Relaxed structures from a DFT study of a free-standing (101) film of 3 cation layers cut from tetragonal (P42/nmc) HfO2; indexed on a 3.6 × 3.6 × 5.2 Å cell, bare

They can include metastable forms, forms that only their symmetry keeps from distorting, and reference structures, such as a clean host or a free molecule. Many lattices were held, and may come from another functional. Learned potentials proposed many of the starting structures, and made any amorphous part.

A film (12 Hf and 24 O atoms), relaxed in r2SCAN+rVV10:
36
Lattice="7.1306 0 0 3.5653 6.2695 0 0 0 21.5" pbc="T T F"
O 3.556 0.263 7.017
O 7.122 0.263 7.017
O 5.333 3.686 7.184
O 8.898 3.687 7.184
Hf 3.551 4.625 7.827
Hf 7.116 4.625 7.827
Hf 1.762 1.393 7.927
Hf 5.327 1.393 7.927
O 3.549 2.325 8.497
O 7.114 2.325 8.497
O 5.336 5.781 8.727
O 8.901 5.782 8.727
O 3.553 4.444 9.909
O 7.118 4.443 9.909
O 1.766 1.611 10.11
O 5.331 1.611 10.11
Hf 3.549 2.535 10.7
Hf 7.114 2.535 10.7
Hf 5.332 5.604 10.799
Hf 8.897 5.604 10.799
O 3.549 0.258 11.39
O 7.114 0.258 11.39
O 5.335 3.696 11.591
O 8.9 3.696 11.591
O 3.553 2.357 12.773
O 7.118 2.358 12.773
O 5.332 5.815 13.003
O 8.897 5.815 13.002
Hf 3.547 0.477 13.573
Hf 7.113 0.477 13.573
Hf 5.333 3.514 13.673
Hf 8.898 3.514 13.673
O 3.55 4.453 14.315
O 7.115 4.453 14.316
O 1.772 1.607 14.483
O 5.337 1.607 14.483
